Relaxed structures from a DFT study of F at the coincidence interface of Ir(111) with Si-terminated 3C-SiC(111)

They can include metastable forms and reference structures, such as a clean host or a free molecule. Learned potentials proposed many of the starting structures, and made any amorphous part.

A periodic cell (FIr107), relaxed in r2SCAN:
108
Lattice="11.5349 0 0 0 11.5349 0 0 0 11.5349" pbc="T T T"
Ir -0.001 3.846 0
Ir 1.919 5.774 0
Ir 3.847 7.693 -0.001
Ir 11.525 7.703 0.001
Ir 9.589 9.639 0.003
F 7.368 0.326 0.304
Ir 1.921 0.002 1.918
Ir 0.003 1.926 1.923
Ir 3.843 1.926 1.923
Ir 1.926 3.849 1.919
Ir 5.767 3.85 1.924
Ir 9.621 3.856 1.921
Ir 0.002 5.769 1.924
Ir 3.845 5.768 1.919
Ir 7.692 5.772 1.918
Ir 1.923 7.691 1.925
Ir 5.768 7.691 1.922
Ir 9.614 7.694 1.922
Ir 3.836 9.606 1.921
Ir 7.696 9.6 1.925
Ir 11.533 9.616 1.922
Ir 9.629 11.532 1.925
Ir 7.721 1.961 1.958
Ir 5.734 11.507 1.957
Ir 0 0.002 3.843
Ir 3.864 0.002 3.826
Ir 1.925 1.923 3.845
Ir 5.767 1.926 3.847
Ir 0.005 3.847 3.844
Ir 3.845 3.848 3.844
Ir 7.691 3.829 3.826
Ir 1.923 5.769 3.844
Ir 5.77 5.767 3.845
Ir 0.001 7.694 3.841
Ir 3.847 7.688 3.844
Ir 7.69 7.693 3.843
Ir 9.613 9.616 3.846
Ir 7.694 11.533 3.817
Ir 9.622 1.923 3.852
Ir 9.615 5.772 3.851
Ir 1.922 9.614 3.851
Ir 5.769 9.606 3.853
Ir 1.92 0.003 5.77
Ir 5.772 0.001 5.768
Ir 9.616 0 5.771
Ir 0.002 1.928 5.766
Ir 3.844 1.923 5.764
Ir 7.693 1.921 5.768
Ir 1.923 3.847 5.766
Ir 5.769 3.849 5.764
Ir 9.615 3.854 5.768
Ir 0.003 5.77 5.767
Ir 3.846 5.77 5.767
Ir 7.69 5.773 5.77
Ir 1.923 7.691 5.768
Ir 5.764 7.691 5.766
Ir 9.616 7.688 5.769
Ir 0.004 9.612 5.769
Ir 3.839 9.612 5.768
Ir 7.692 9.613 5.77
Ir 3.847 0.003 7.689
Ir 7.692 0.001 7.717
Ir 11.526 0.004 7.699
Ir 1.924 1.927 7.688
Ir 5.768 1.925 7.688
Ir 9.613 1.925 7.691
Ir 0 3.844 7.69
Ir 3.846 3.846 7.684
Ir 7.69 3.846 7.69
Ir 1.923 5.771 7.687
Ir 5.766 5.769 7.688
Ir 9.616 5.772 7.685
Ir 3.85 7.693 7.69
Ir 7.69 7.702 7.698
Ir 11.532 7.697 7.694
Ir 1.921 9.612 7.685
Ir 5.768 9.615 7.691
Ir 9.611 9.617 7.694
Ir 1.919 0 9.609
Ir 9.591 0.005 9.634
Ir 0 1.924 9.612
Ir 3.837 1.923 9.602
Ir 7.697 1.931 9.594
Ir 1.922 3.853 9.61
Ir 5.77 3.857 9.602
Ir 9.613 3.85 9.611
Ir 0.004 5.772 9.609
Ir 3.84 5.77 9.61
Ir 7.692 5.774 9.609
Ir 1.921 7.689 9.61
Ir 5.769 7.695 9.612
Ir 9.61 7.698 9.614
Ir 3.843 9.615 9.611
Ir 7.688 9.637 9.633
Ir 11.53 9.617 9.614
Ir 5.761 11.531 9.593
Ir 11.507 0.001 11.532
Ir 1.922 1.921 11.533
Ir 9.63 1.929 11.529
Ir 5.734 1.959 11.505
Ir 3.866 3.828 11.534
Ir 7.695 3.82 11.53
Ir 5.772 5.772 11.533
Ir 9.615 5.774 11.533
Ir 7.693 7.721 11.532
Ir 1.92 9.612 11.531
Ir 5.763 9.598 11.529
Ir 3.874 11.533 11.531

A periodic cell (FIr108), relaxed in r2SCAN:
109
Lattice="11.5349 0 0 0 11.5349 0 0 0 11.5349" pbc="T T T"
Ir 3.837 0.011 0.009
Ir 7.685 0.004 0.002
Ir 5.772 1.924 0.001
Ir 9.62 1.918 0.009
Ir 0.009 3.841 0.009
Ir 7.687 3.851 -0.001
Ir 1.921 5.774 0.001
Ir 9.608 5.774 -0.001
Ir 0.002 7.688 0.001
Ir 3.85 7.689 0
Ir 1.914 9.623 0.008
Ir 5.771 9.611 -0.001
F 0.96 0.962 0.963
Ir 5.772 0.004 1.922
Ir 9.621 0.011 1.914
Ir 3.838 1.917 1.914
Ir 7.686 1.924 1.922
Ir 1.914 3.839 1.916
Ir 5.771 3.852 1.925
Ir 9.553 3.907 1.925
Ir 0.001 5.775 1.923
Ir 3.85 5.773 1.924
Ir 7.684 5.778 1.926
Ir 1.921 7.687 1.922
Ir 5.774 7.685 1.926
Ir 9.609 7.69 1.924
Ir 0.008 9.622 1.915
Ir 3.904 9.555 1.926
Ir 7.686 9.61 1.925
Ir 11.338 2.126 2.12
Ir 2.122 11.338 2.119
Ir 0.009 0.012 3.838
Ir 7.686 0.002 3.849
Ir 1.914 1.916 3.838
Ir 3.839 3.842 3.839
Ir 1.924 5.774 3.85
Ir 5.768 5.769 3.847
Ir 7.691 7.694 3.847
Ir 9.62 9.621 3.839
Ir 3.903 0 3.905
Ir 5.772 1.926 3.851
Ir 9.554 1.927 3.904
Ir 7.675 3.852 3.851
Ir 11.532 3.907 3.904
Ir 9.607 5.784 3.851
Ir 3.85 7.675 3.85
Ir 11.534 7.689 3.85
Ir 1.926 9.557 3.905
Ir 5.783 9.611 3.85
Ir 1.921 0.004 5.772
Ir 9.608 0.001 5.772
Ir 0.001 1.924 5.772
Ir 3.85 1.926 5.772
Ir 7.683 1.928 5.776
Ir 5.766 3.85 5.766
Ir 1.924 3.851 5.771
Ir 9.607 3.853 5.783
Ir 3.847 5.769 5.768
Ir 7.688 5.772 5.77
Ir 11.532 5.778 5.775
Ir 1.926 7.684 5.775
Ir 5.77 7.691 5.77
Ir 9.61 7.694 5.767
Ir -0.001 9.611 5.772
Ir 3.85 9.611 5.784
Ir 7.691 9.613 5.767
Ir 5.775 11.533 5.776
Ir 0.001 0.004 7.686
Ir 3.849 0.001 7.687
Ir 7.682 -0.001 7.682
Ir 1.921 1.925 7.687
Ir 5.775 1.929 7.683
Ir 9.608 1.926 7.687
Ir -0.001 3.851 7.687
Ir 3.851 3.852 7.676
Ir 7.691 3.85 7.692
Ir 1.927 5.778 7.683
Ir 5.769 5.772 7.689
Ir 9.612 5.769 7.691
Ir 3.847 7.694 7.692
Ir 7.688 7.69 7.688
Ir 11.531 7.686 7.683
Ir 1.924 9.61 7.686
Ir 5.767 9.614 7.692
Ir 9.607 9.61 7.675
Ir 1.913 0.011 9.62
Ir 5.772 0.001 9.608
Ir 9.553 0 9.554
Ir 0.009 1.918 9.62
Ir 3.902 1.926 9.554
Ir 7.687 1.926 9.608
Ir 9.619 3.841 9.618
Ir 1.925 3.906 9.555
Ir 5.783 3.853 9.608
Ir 3.849 5.785 9.608
Ir 7.691 5.769 9.612
Ir 11.534 5.775 9.608
Ir 1.924 7.689 9.609
Ir 5.768 7.694 9.611
Ir 9.608 7.677 9.608
Ir 3.84 9.621 9.619
Ir 7.674 9.61 9.608
Ir 11.533 9.557 9.555
Ir 2.121 2.124 11.34
Ir 11.336 11.34 11.337
Ir 3.904 3.907 11.532
Ir 5.775 5.777 11.532
Ir 7.683 7.685 11.532
Ir 9.553 9.556 11.532

A periodic cell (FIr107), relaxed in r2SCAN:
108
Lattice="11.5349 0 0 0 11.5349 0 0 0 11.5349" pbc="T T T"
Ir 1.924 1.915 0.006
Ir 9.633 1.924 0.008
Ir 5.735 1.955 0.035
Ir 0.002 3.84 0.003
Ir 3.867 3.823 0.004
Ir 7.697 3.813 0.008
Ir 1.921 5.768 0.002
Ir 5.775 5.766 0.005
Ir 9.618 5.768 0.006
Ir 3.849 7.687 0.003
Ir 7.694 7.715 0.004
Ir 11.527 7.697 0.002
Ir 1.921 9.606 0.005
Ir 5.765 9.592 0.008
Ir 9.592 9.632 0
Ir 3.877 11.527 0.007
Ir 11.51 11.529 0.005
Ir 9.593 0 1.903
Ir 0.001 1.919 1.926
Ir 3.839 1.917 1.934
Ir 7.698 1.924 1.943
Ir 1.924 3.848 1.928
Ir 9.615 3.844 1.926
Ir 5.772 3.851 1.935
Ir 0.007 5.766 1.928
Ir 3.842 5.765 1.927
Ir 7.695 5.769 1.928
Ir 1.923 7.683 1.929
Ir 5.771 7.689 1.925
Ir 9.614 7.691 1.924
Ir 3.844 9.609 1.926
Ir 7.69 9.632 1.904
Ir 11.532 9.612 1.924
Ir 1.921 11.53 1.928
Ir 5.765 11.525 1.944
Ir 1.926 1.922 3.85
Ir 9.615 1.919 3.846
Ir 0.002 3.838 3.848
Ir 7.692 3.84 3.848
Ir 5.767 5.763 3.849
Ir 3.852 7.687 3.848
Ir 7.691 7.696 3.839
Ir 11.534 7.691 3.844
Ir 5.77 9.609 3.847
Ir 9.613 9.613 3.842
Ir 3.85 11.533 3.848
Ir 7.694 11.529 3.821
Ir 11.528 11.532 3.839
Ir 5.769 1.92 3.85
Ir 3.848 3.842 3.853
Ir 1.924 5.765 3.85
Ir 9.618 5.766 3.852
Ir 1.923 9.606 3.852
Ir 0.004 1.923 5.772
Ir 3.846 1.917 5.773
Ir 7.695 1.916 5.769
Ir 1.926 3.841 5.771
Ir 5.772 3.843 5.773
Ir 9.617 3.848 5.769
Ir 0.005 5.764 5.77
Ir 3.848 5.763 5.772
Ir 7.692 5.767 5.768
Ir 1.925 7.685 5.77
Ir 5.767 7.686 5.772
Ir 9.618 7.683 5.769
Ir 0.007 9.606 5.769
Ir 3.841 9.607 5.77
Ir 7.694 9.607 5.766
Ir 1.922 11.532 5.767
Ir 5.774 11.53 5.769
Ir 9.618 11.529 5.767
Ir 1.928 1.917 7.692
Ir 5.769 1.92 7.691
Ir 9.624 1.917 7.685
Ir 0.007 3.841 7.694
Ir 3.847 3.841 7.692
Ir 7.694 3.823 7.713
Ir 1.926 5.764 7.694
Ir 5.772 5.762 7.692
Ir 9.617 5.765 7.687
Ir 0.003 7.687 7.697
Ir 3.849 7.681 7.694
Ir 7.692 7.687 7.694
Ir 1.925 9.607 7.687
Ir 5.772 9.601 7.685
Ir 9.616 9.608 7.689
Ir 0.002 11.532 7.694
Ir 3.866 11.531 7.712
Ir 7.697 11.527 7.721
Ir 0.005 1.919 9.615
Ir 3.845 1.92 9.615
Ir 7.723 1.954 9.581
Ir 1.928 3.843 9.618
Ir 5.768 3.844 9.614
Ir 9.624 3.85 9.617
Ir 0.004 5.763 9.614
Ir 3.847 5.762 9.618
Ir 7.694 5.766 9.62
Ir 1.926 7.686 9.613
Ir 5.77 7.685 9.615
Ir 9.615 7.688 9.616
Ir 0.001 9.609 9.616
Ir 3.838 9.601 9.617
Ir 7.699 9.592 9.61
Ir 1.923 11.53 9.619
Ir 5.735 11.502 9.58
Ir 9.633 11.524 9.611
F 7.375 0.314 11.224

A periodic cell (FIr107), relaxed in r2SCAN:
108
Lattice="11.5349 0 0 0 11.5349 0 0 0 11.5349" pbc="T T T"
Ir 3.87 0.004 0.006
Ir 11.503 0 0.002
Ir 1.915 1.925 0.003
Ir 5.759 1.939 0.007
Ir 3.843 3.844 0
Ir 7.687 3.816 0.003
Ir 11.522 3.835 0
Ir 1.915 5.763 -0.001
Ir 5.768 5.765 0.003
Ir 9.612 5.763 0.004
Ir 3.858 7.706 0.002
Ir 7.69 7.718 0.005
Ir 11.53 7.691 0
Ir 1.917 9.615 0.002
Ir 5.726 9.575 0.032
Ir 9.625 9.608 0.006
Ir 1.915 0.002 1.926
Ir 5.759 0.005 1.94
Ir 3.838 1.922 1.923
Ir 7.683 1.9 1.902
Ir 11.526 1.919 1.921
Ir 1.917 3.848 1.926
Ir 5.764 3.842 1.923
Ir 9.606 3.839 1.92
Ir 0.001 5.765 1.926
Ir 3.835 5.766 1.925
Ir 7.689 5.764 1.926
Ir 1.918 7.683 1.926
Ir 5.766 7.681 1.932
Ir 9.61 7.686 1.925
Ir 3.832 9.614 1.932
Ir 7.692 9.608 1.939
Ir 11.529 9.613 1.923
Ir 9.586 11.531 1.901
Ir 3.844 -0.001 3.845
Ir 7.688 0 3.819
Ir 1.917 1.925 3.849
Ir 5.763 1.922 3.844
Ir 9.606 1.919 3.84
Ir 3.845 3.844 3.845
Ir 7.685 3.835 3.836
Ir 11.526 3.84 3.841
Ir 1.917 5.766 3.848
Ir 5.76 5.768 3.846
Ir 7.686 7.691 3.845
Ir 11.531 7.694 3.846
Ir 1.92 9.609 3.847
Ir 5.764 9.611 3.848
Ir 9.609 9.613 3.843
Ir 11.522 11.533 3.837
Ir 9.612 5.765 3.85
Ir 3.842 7.69 3.851
Ir 1.915 -0.001 5.765
Ir 5.767 0.002 5.766
Ir 9.611 0.002 5.764
Ir 0.001 1.925 5.766
Ir 3.835 1.923 5.767
Ir 7.689 1.925 5.764
Ir 1.918 3.846 5.768
Ir 5.761 3.845 5.769
Ir 9.612 3.849 5.766
Ir 3.842 5.768 5.77
Ir 7.686 5.763 5.764
Ir 11.534 5.766 5.767
Ir 1.92 7.689 5.769
Ir 5.766 7.688 5.771
Ir 9.611 7.683 5.768
Ir 3.84 9.613 5.771
Ir 7.688 9.616 5.766
Ir 11.532 9.609 5.769
Ir 3.861 0.001 7.71
Ir 7.691 0.004 7.718
Ir 1.918 1.923 7.684
Ir 5.766 1.931 7.682
Ir 9.61 1.923 7.687
Ir 3.841 3.849 7.691
Ir 7.686 3.844 7.692
Ir 11.531 3.845 7.694
Ir 1.92 5.768 7.691
Ir 5.766 5.769 7.689
Ir 9.611 5.766 7.684
Ir 0.002 7.69 7.692
Ir 3.842 7.69 7.691
Ir 7.687 7.708 7.709
Ir 1.921 9.614 7.689
Ir 5.763 9.611 7.689
Ir 9.618 9.614 7.681
Ir 11.531 11.534 7.692
Ir 1.917 0.001 9.617
Ir 5.726 0.03 9.577
Ir 9.627 0.005 9.607
Ir 3.833 1.931 9.615
Ir 7.693 1.94 9.607
Ir 11.53 1.922 9.613
Ir 1.921 3.845 9.611
Ir 5.763 3.848 9.612
Ir 9.609 3.843 9.614
Ir 3.84 5.769 9.615
Ir 7.688 5.765 9.618
Ir 11.531 5.768 9.61
Ir 1.921 7.689 9.615
Ir 5.763 7.687 9.612
Ir 9.618 7.68 9.615
Ir 3.839 9.611 9.612
Ir 7.718 9.576 9.579
Ir 11.533 9.611 9.613
F 7.368 11.223 11.204
Ir 9.587 1.9 11.532

A periodic cell (C36FIr71Si36), relaxed in r2SCAN with the first 30 atoms held:
144
Lattice="8.1561 4.7089 0 -8.1561 4.7089 0 0 0 23.4848" pbc="T T T"
Si -2.705 1.571 20.454
Si -0.006 3.128 20.454
Si -2.704 4.687 20.454
Si 2.733 4.686 20.454
Si -5.423 6.28 20.454
Si 0.014 6.28 20.454
Si -2.725 7.837 20.454
Si 2.712 7.837 20.454
Si 0.015 9.395 20.454
C -1.805 3.129 20.968
C 3.632 3.129 20.968
C 0.914 7.838 20.968
C 0.914 1.559 21.086
C -4.524 4.698 21.055
C 0.914 4.698 21.055
C 6.351 4.698 21.055
C -1.805 6.268 21.086
C 3.632 6.268 21.086
Ir -0.452 0.756 23.014
Ir -4.537 3.143 23.014
Ir 0.901 3.143 23.014
Ir -5.864 5.487 23.014
Ir -3.17 5.465 23.014
Ir -0.427 5.487 23.014
Ir 2.267 5.465 23.014
Ir 5.011 5.487 23.014
Ir -1.818 7.852 23.014
Ir -1.805 3.129 23.057
Ir 3.632 3.129 23.057
Ir 0.914 7.838 23.057
Ir -3.173 2.331 1.747
Ir -0.433 2.34 1.743
Ir 2.268 2.331 1.745
Ir -7.249 4.707 1.745
Ir -4.525 4.694 1.679
Ir -1.81 4.706 1.744
Ir 0.911 4.695 1.677
Ir 3.626 4.707 1.745
Ir 6.348 4.696 1.679
Ir -3.152 7.046 1.746
Ir -0.452 7.043 1.745
Ir 2.283 7.047 1.745
Ir -1.803 1.551 3.932
Ir -5.881 3.911 3.931
Ir -3.167 3.908 3.937
Ir -0.443 3.912 3.942
Ir 2.269 3.908 3.936
Ir 4.994 3.911 3.932
Ir -4.517 6.259 3.945
Ir 0.916 6.256 3.932
Ir -0.449 8.622 3.944
Ir 0.915 1.556 3.964
Ir -1.804 6.262 3.965
Ir 3.628 6.261 3.976
Ir -0.452 0.773 6.15
Ir -4.507 3.13 6.156
Ir -1.799 3.125 6.192
Ir 0.921 3.127 6.171
Ir 3.635 3.125 6.191
Ir -5.888 5.469 6.155
Ir -3.162 5.479 6.169
Ir -0.446 5.465 6.167
Ir 2.266 5.483 6.16
Ir 4.996 5.469 6.162
Ir -1.794 7.825 6.156
Ir 0.917 7.822 6.192
Ir -0.44 2.342 8.403
Ir 2.249 2.349 8.39
Ir -3.153 2.352 8.4
Ir -7.238 4.689 8.356
Ir -4.523 4.702 8.36
Ir -1.774 4.679 8.426
Ir 0.902 4.683 8.413
Ir 3.646 4.707 8.367
Ir 6.359 4.683 8.351
Ir -3.16 7.033 8.38
Ir -0.454 7.027 8.395
Ir 2.289 7.033 8.368
Ir 0.932 1.483 10.511
Ir -1.876 1.511 10.566
Ir -5.858 3.864 10.602
Ir 5.021 3.867 10.606
Ir -3.153 3.956 10.572
Ir 2.338 3.96 10.566
Ir -4.583 6.266 10.604
Ir -1.805 6.26 10.571
Ir 0.871 6.286 10.575
Ir 3.626 6.273 10.574
Ir -0.43 8.661 10.603
F -0.183 3.549 11.502
Si -2.635 1.566 12.867
Si -5.468 3.207 12.884
Si 5.405 3.211 12.886
Si 2.691 4.647 12.873
Si -2.76 4.652 12.86
Si -5.355 6.285 12.882
Si 0.083 6.285 12.861
Si -0.041 9.355 12.88
Si -0.022 3.198 13.081
C 0.91 1.576 13.432
C -1.807 6.282 13.398
C 3.632 6.282 13.415
C -1.812 3.144 13.596
C 3.631 3.143 13.592
C -4.526 4.711 13.592
C 0.918 4.717 13.611
C 6.348 4.712 13.598
C 0.912 7.851 13.586
Si 0.916 1.562 15.412
Si 3.633 3.139 15.447
Si -4.524 4.708 15.449
Si -1.805 6.276 15.384
Si 3.633 6.276 15.391
Si 0.912 7.846 15.444
Si -1.82 3.138 15.458
Si 0.923 4.72 15.468
Si 6.349 4.707 15.452
C -0.906 4.713 16.046
C 4.531 4.713 16.049
C -3.608 6.279 16.044
C -0.902 7.836 16.044
C -0.894 1.571 16.052
C -3.626 3.129 16.052
C 1.819 3.131 16.053
C -6.342 4.71 16.051
C 1.831 6.285 16.054
Si -0.895 1.565 17.942
Si -3.622 3.128 17.942
Si 1.819 3.128 17.942
Si -6.34 4.707 17.941
Si -0.904 4.709 17.939
Si 4.533 4.708 17.939
Si -3.611 6.275 17.936
Si 1.827 6.277 17.942
Si -0.901 7.836 17.936
C 0.001 0.001 18.552
C -5.421 3.135 18.556
C 0.016 3.135 18.553
C -2.718 4.71 18.552
C 2.72 4.711 18.554
C -5.433 6.263 18.552
C 0.004 6.264 18.552
C 5.44 6.264 18.554
C -2.702 7.843 18.552

A periodic cell (C36FIr71Si36), relaxed in r2SCAN with the first 30 atoms held:
144
Lattice="8.1561 4.7089 0 -8.1561 4.7089 0 0 0 23.4848" pbc="T T T"
Si -2.705 1.571 20.454
Si -0.006 3.128 20.454
Si -2.704 4.687 20.454
Si 2.733 4.686 20.454
Si -5.423 6.28 20.454
Si 0.014 6.28 20.454
Si -2.725 7.837 20.454
Si 2.712 7.837 20.454
Si 0.015 9.395 20.454
C -1.805 3.129 20.968
C 3.632 3.129 20.968
C 0.914 7.838 20.968
C 0.914 1.559 21.086
C -4.524 4.698 21.055
C 0.914 4.698 21.055
C 6.351 4.698 21.055
C -1.805 6.268 21.086
C 3.632 6.268 21.086
Ir -0.452 0.756 23.014
Ir -4.537 3.143 23.014
Ir 0.901 3.143 23.014
Ir -5.864 5.487 23.014
Ir -3.17 5.465 23.014
Ir -0.427 5.487 23.014
Ir 2.267 5.465 23.014
Ir 5.011 5.487 23.014
Ir -1.818 7.852 23.014
Ir -1.805 3.129 23.057
Ir 3.632 3.129 23.057
Ir 0.914 7.838 23.057
Ir -3.184 2.353 1.738
Ir -0.448 2.359 1.743
Ir 2.248 2.351 1.738
Ir -7.264 4.729 1.74
Ir -4.537 4.713 1.677
Ir -1.826 4.726 1.74
Ir 0.899 4.715 1.675
Ir 3.613 4.728 1.739
Ir 6.336 4.71 1.678
Ir -3.167 7.069 1.741
Ir -0.464 7.06 1.741
Ir 2.268 7.067 1.744
Ir -1.828 1.59 3.925
Ir -3.19 3.944 3.946
Ir 2.241 3.949 3.925
Ir 4.959 3.948 3.946
Ir -5.907 3.954 3.924
Ir -0.468 3.952 3.925
Ir -4.557 6.303 3.915
Ir 0.89 6.308 3.949
Ir -0.477 8.656 3.925
Ir 0.885 1.593 3.969
Ir -1.836 6.303 3.956
Ir 3.606 6.303 3.955
Ir -4.565 3.18 6.147
Ir -0.492 5.52 6.14
Ir -3.221 5.553 6.144
Ir -1.822 7.888 6.146
Ir -0.49 0.828 6.153
Ir -1.851 3.18 6.167
Ir 0.888 3.175 6.154
Ir 3.597 3.179 6.179
Ir -5.924 5.527 6.154
Ir 2.233 5.534 6.152
Ir 4.953 5.529 6.155
Ir 0.879 7.892 6.185
Ir 0.877 4.74 8.35
Ir -1.872 4.778 8.33
Ir -3.228 2.414 8.358
Ir -0.48 2.387 8.375
Ir 2.196 2.39 8.41
Ir -7.289 4.793 8.411
Ir -4.597 4.775 8.375
Ir 3.601 4.768 8.368
Ir 6.327 4.76 8.374
Ir -3.22 7.12 8.368
Ir -0.49 7.125 8.367
Ir 2.218 7.11 8.376
Ir -0.624 4.031 10.399
Ir -1.947 1.614 10.537
Ir 2.336 4.047 10.546
Ir -1.863 6.361 10.55
Ir -5.905 3.935 10.589
Ir 4.983 3.935 10.613
Ir -3.205 4.037 10.605
Ir -4.647 6.322 10.575
Ir 0.802 6.315 10.6
Ir 3.57 6.363 10.57
Ir -0.442 8.767 10.58
F 0.547 2.723 11.587
Si -5.422 3.15 12.875
Si -2.684 4.582 12.884
Si 2.775 4.587 12.879
Si -5.314 6.183 12.897
Si 0.12 6.199 12.891
Si 5.577 6.196 12.864
Si -2.7 7.855 12.877
Si 0.039 9.287 12.89
Si 0.126 3.002 13.185
C -1.757 6.213 13.423
C 3.691 6.222 13.417
C 1.007 1.417 13.6
C -1.708 3.06 13.566
C 3.682 3.068 13.588
C -4.457 4.631 13.607
C 0.976 4.614 13.589
C 6.404 4.642 13.595
C 0.963 7.764 13.598
Si 3.672 3.082 15.449
Si -1.768 6.228 15.394
Si 3.676 6.225 15.391
Si 0.981 1.462 15.478
Si -1.756 3.076 15.456
Si -4.477 4.647 15.462
Si 0.968 4.651 15.468
Si 6.392 4.653 15.453
Si 0.956 7.785 15.455
C -3.57 3.073 16.048
C -0.863 4.662 16.045
C 4.569 4.663 16.048
C -0.851 1.511 16.071
C 1.862 3.071 16.072
C -6.284 4.626 16.097
C -3.572 6.227 16.052
C 1.871 6.223 16.053
C -0.863 7.787 16.052
Si -3.589 3.093 17.942
Si -0.878 4.677 17.94
Si 4.557 4.677 17.939
Si -3.588 6.244 17.941
Si 1.852 6.24 17.944
Si -0.877 7.806 17.941
Si -0.873 1.531 17.951
Si 1.846 3.097 17.952
Si -6.308 4.661 17.964
C 0.038 3.107 18.557
C -2.695 4.683 18.552
C 2.742 4.682 18.558
C -5.411 6.233 18.561
C 0.025 6.236 18.553
C 5.461 6.234 18.559
C -2.682 7.816 18.554
C 2.764 7.806 18.564
C 0.024 9.389 18.559

A periodic cell (C36FIr72Si36), relaxed in r2SCAN with the first 30 atoms held:
145
Lattice="8.1561 4.7089 0 -8.1561 4.7089 0 0 0 23.4848" pbc="T T T"
Si -2.705 1.571 20.454
Si -0.006 3.128 20.454
Si -2.704 4.687 20.454
Si 2.733 4.686 20.454
Si -5.423 6.28 20.454
Si 0.014 6.28 20.454
Si -2.725 7.837 20.454
Si 2.712 7.837 20.454
Si 0.015 9.395 20.454
C -1.805 3.129 20.968
C 3.632 3.129 20.968
C 0.914 7.838 20.968
C 0.914 1.559 21.086
C -4.524 4.698 21.055
C 0.914 4.698 21.055
C 6.351 4.698 21.055
C -1.805 6.268 21.086
C 3.632 6.268 21.086
Ir -0.452 0.756 23.014
Ir -4.537 3.143 23.014
Ir 0.901 3.143 23.014
Ir -5.864 5.487 23.014
Ir -3.17 5.465 23.014
Ir -0.427 5.487 23.014
Ir 2.267 5.465 23.014
Ir 5.011 5.487 23.014
Ir -1.818 7.852 23.014
Ir -1.805 3.129 23.057
Ir 3.632 3.129 23.057
Ir 0.914 7.838 23.057
Ir -3.161 2.339 1.729
Ir -0.425 2.347 1.73
Ir 2.277 2.34 1.729
Ir -7.238 4.718 1.729
Ir -4.514 4.701 1.667
Ir -1.803 4.717 1.729
Ir 0.92 4.703 1.668
Ir 3.636 4.714 1.728
Ir 6.358 4.702 1.667
Ir -0.442 7.046 1.728
Ir -3.143 7.057 1.73
Ir 2.294 7.053 1.729
Ir -1.786 1.567 3.911
Ir 0.931 1.57 3.944
Ir -5.862 3.925 3.909
Ir -3.157 3.926 3.907
Ir -0.429 3.929 3.907
Ir 2.287 3.922 3.912
Ir 5.015 3.928 3.915
Ir -4.503 6.275 3.912
Ir -1.784 6.28 3.939
Ir 0.934 6.273 3.915
Ir 3.651 6.272 3.938
Ir -0.42 8.638 3.898
Ir -0.429 0.796 6.126
Ir -4.483 3.138 6.12
Ir -1.784 3.147 6.146
Ir 0.943 3.154 6.116
Ir 3.674 3.153 6.141
Ir -5.858 5.486 6.118
Ir -3.135 5.508 6.118
Ir -0.421 5.489 6.128
Ir 2.295 5.505 6.134
Ir 5.02 5.492 6.131
Ir 0.94 7.845 6.148
Ir -1.755 7.861 6.112
Ir -3.127 2.365 8.345
Ir -0.429 2.361 8.319
Ir 2.291 2.37 8.289
Ir -7.193 4.711 8.334
Ir -4.491 4.695 8.303
Ir -1.758 4.708 8.348
Ir 0.946 4.723 8.342
Ir 3.676 4.724 8.345
Ir 6.389 4.714 8.347
Ir 2.307 7.049 8.335
Ir -3.092 7.076 8.307
Ir -0.409 7.082 8.342
Ir -4.379 6.354 10.315
Ir 0.853 1.642 10.386
Ir -5.821 3.792 10.523
Ir -1.748 6.294 10.511
Ir 3.697 6.275 10.528
Ir -1.82 1.581 10.6
Ir -0.39 3.901 10.614
Ir 5.062 3.9 10.618
Ir -3.122 4.001 10.613
Ir 2.337 3.976 10.558
Ir 0.887 6.286 10.602
Ir -0.353 8.717 10.619
F -5.677 5.937 11.877
Si -2.662 1.54 12.882
Si -0.066 3.179 12.928
Si 5.381 3.172 12.898
Si -2.782 4.624 12.914
Si 2.646 4.608 12.872
Si 0.058 6.253 12.882
Si 2.66 7.866 12.893
Si -0.072 9.335 12.942
Si -5.492 6.236 13.446
C 3.606 6.24 13.429
C -1.834 6.254 13.435
C 0.799 1.552 13.641
C -1.847 3.113 13.615
C 3.595 3.105 13.641
C 0.886 4.687 13.609
C 6.306 4.681 13.623
C 0.887 7.822 13.608
C -4.548 4.653 13.698
Si -1.826 6.256 15.404
Si 3.607 6.251 15.405
Si 0.823 1.549 15.521
Si -1.836 3.114 15.474
Si 3.615 3.135 15.512
Si -4.534 4.646 15.541
Si 0.889 4.689 15.466
Si 6.318 4.685 15.479
Si 0.89 7.824 15.466
C -0.958 1.548 16.12
C -3.637 3.086 16.095
C 1.789 3.115 16.093
C -6.372 4.686 16.098
C -0.929 4.691 16.061
C 4.508 4.698 16.08
C -3.63 6.255 16.077
C 1.807 6.258 16.062
C -0.924 7.818 16.062
Si -0.918 4.696 17.948
Si 1.811 6.262 17.949
Si -0.915 7.823 17.948
Si -0.927 1.552 17.982
Si -3.633 3.105 17.97
Si 1.802 3.121 17.968
Si -6.358 4.689 17.97
Si 4.517 4.696 17.963
Si -3.624 6.261 17.96
C -0.001 3.124 18.566
C -2.729 4.696 18.562
C 2.706 4.702 18.566
C 5.419 6.248 18.581
C -5.447 6.252 18.565
C -0.009 6.253 18.558
C -2.714 7.832 18.561
C 2.722 7.828 18.567
C -0.016 9.407 18.568
